Relaxed surfaces of Ta4CN3 (P-6m2)

Miller indices refer to the conventional cell with roughly a = 5.9 Å, c = 2.9 Å. A slab's termination, or an adsorbate's site, needn't be the most stable one. Unless it was free, the lattice is the bulk crystal's, which may come from another functional.

A (10-10) slab (2 C, 6 N and 8 Ta atoms, net moment 1.4 μB), relaxed in r2SCAN with the first 8 atoms held:
16
Lattice="2.8735 0 0 0 5.9259 0 0 0 23.44" pbc="T T F"
N 0 0 9.994
C 0 2.963 10.009
Ta 1.437 1.492 10.858
Ta 1.437 4.434 10.858
N 0 1.494 12.582
N 0 4.432 12.582
Ta 1.437 0 13.442
Ta 1.437 2.963 13.43
N 0 1.463 7.639
N 0 4.463 7.639
Ta 1.437 0 8.23
Ta 1.437 2.963 8.239
N 0 2.963 15.127
C 0 0 15.191
Ta 1.437 1.458 15.955
Ta 1.437 4.468 15.955

A (11-20) slab (4 C, 12 N and 16 Ta atoms, net moment 0.6 μB), relaxed in r2SCAN:
32
Lattice="2.8735 0 0 0 10.264 0 0 0 26.7306" pbc="T T F"
Ta 1.437 6.163 7.555
N 0 7.637 7.632
C 0 5.121 8.847
Ta 1.437 8.6 8.939
Ta 1.437 3.51 8.971
N 0 10.136 9.1
N 0 2.55 10.345
Ta 1.437 0.782 10.38
Ta 1.437 5.988 10.418
N 0 7.7 10.412
Ta 1.437 3.411 11.868
N 0 5.118 11.89
Ta 1.437 8.555 11.902
C 0 10.263 11.888
Ta 1.437 0.847 13.348
N 0 2.573 13.329
Ta 1.437 5.978 13.383
N 0 7.705 13.402
Ta 1.437 3.423 14.829
C 0 5.131 14.842
N 0 10.25 14.841
Ta 1.437 8.543 14.863
Ta 1.437 0.856 16.313
N 0 2.568 16.319
Ta 1.437 5.914 16.35
N 0 7.682 16.386
N 0 5.004 17.631
Ta 1.437 3.468 17.792
Ta 1.437 8.642 17.76
C 0 10.253 17.884
N 0 2.505 19.099
Ta 1.437 1.031 19.175

A (21-30) slab (6 C, 18 N and 24 Ta atoms, net moment 2.2 μB), relaxed in r2SCAN with the first 20 atoms held:
48
Lattice="2.8735 0 0 0 15.6785 0 0 0 27.8112" pbc="T T F"
Ta 1.437 15.131 11.639
Ta 1.437 7.275 11.653
N 0 3.924 12.275
N 0 11.745 12.291
Ta 1.437 2.232 12.602
Ta 1.437 10.079 12.612
C 0 6.719 13.258
N 0 14.568 13.269
Ta 1.437 5.052 13.579
Ta 1.437 12.875 13.593
N 0 1.666 14.231
N 0 9.524 14.214
Ta 1.437 7.831 14.542
Ta 1.437 0 14.551
N 0 4.489 15.209
C 0 12.319 15.198
Ta 1.437 2.796 15.533
Ta 1.437 10.651 15.519
N 0 7.265 16.171
N 0 15.123 16.154
N 0 13.49 7.64
Ta 1.437 12.044 7.836
N 0 0.559 8.595
Ta 1.437 14.725 8.724
C 0 11.209 9.281
N 0 3.36 9.592
Ta 1.437 1.761 9.681
Ta 1.437 9.654 9.737
N 0 14.046 10.344
Ta 1.437 4.512 10.638
N 0 6.111 10.577
Ta 1.437 12.351 10.672
C 0 1.142 11.314
N 0 8.984 11.28
Ta 1.437 5.595 16.483
Ta 1.437 13.378 16.524
N 0 10.068 17.141
C 0 2.243 17.184
Ta 1.437 0.63 17.383
Ta 1.437 8.381 17.467
N 0 12.722 17.96
N 0 5.04 18.084
Ta 1.437 3.372 18.396
Ta 1.437 11.239 18.415
C 0 7.8 19.196
Ta 1.437 6.164 19.33
N 0 10.528 19.869
Ta 1.437 9.093 20.232

A (40-41) slab (9 C, 27 N and 36 Ta atoms, net moment 2.1 μB), relaxed in r2SCAN with the first 32 atoms held:
72
Lattice="5.9259 0 0 2.963 12.5876 0 0 0 25.6268" pbc="T T F"
N 5.926 0.537 10.945
C 2.963 0.531 10.958
N 4.457 6.822 10.965
N 7.395 6.822 10.965
Ta 4.455 11.461 11.148
Ta 7.397 11.461 11.148
Ta 2.963 5.16 11.164
Ta 5.926 5.165 11.153
C 2.963 3.155 12.13
N 5.926 3.161 12.116
N 4.457 9.446 12.136
N 7.395 9.446 12.136
Ta 1.492 1.497 12.319
Ta 4.434 1.497 12.319
Ta 2.963 7.783 12.336
Ta 5.926 7.788 12.325
C 2.963 5.779 13.301
N 5.926 5.785 13.288
N 4.457 12.07 13.308
N 7.395 12.07 13.308
Ta 1.492 4.121 13.491
Ta 4.434 4.121 13.491
Ta 2.963 10.407 13.507
Ta 5.926 10.412 13.496
N 1.494 2.106 14.479
N 4.432 2.106 14.479
C 2.963 8.403 14.473
N 5.926 8.409 14.459
Ta 2.963 0.448 14.668
Ta 5.926 0.443 14.679
Ta 4.434 6.745 14.662
Ta 7.418 6.745 14.662
N 4.42 11.375 7.66
N 7.431 11.375 7.66
Ta 2.963 9.871 7.792
Ta 5.926 9.917 7.777
C 5.926 7.85 8.64
N 2.963 7.891 8.718
N 1.462 1.504 8.807
N 4.464 1.504 8.808
Ta 2.963 12.532 8.778
Ta 5.926 12.534 8.787
Ta 1.475 6.231 8.886
Ta 4.451 6.231 8.886
N 1.464 4.275 9.813
N 4.461 4.275 9.813
N 2.963 10.498 9.802
C 5.926 10.501 9.792
Ta 2.963 2.556 9.928
Ta 5.926 2.552 9.921
Ta 4.45 8.814 10.011
Ta 7.402 8.814 10.011
N 1.478 4.765 15.624
N 4.448 4.765 15.624
N 5.928 11.006 15.662
Ta 2.963 3.098 15.796
Ta 5.927 3.115 15.82
C 2.964 10.983 15.758
Ta 4.442 9.329 15.864
Ta 7.413 9.327 15.877
N 2.964 1.105 16.834
N 4.437 7.222 16.782
N 7.416 7.221 16.785
Ta 2.964 5.802 16.931
Ta 5.926 5.801 16.941
C 5.925 1.093 17.023
Ta 4.435 12.08 16.975
Ta 7.414 12.084 16.967
N 2.962 3.748 17.844
C 5.926 3.835 17.962
Ta 1.459 2.38 18.095
Ta 4.468 2.382 18.096
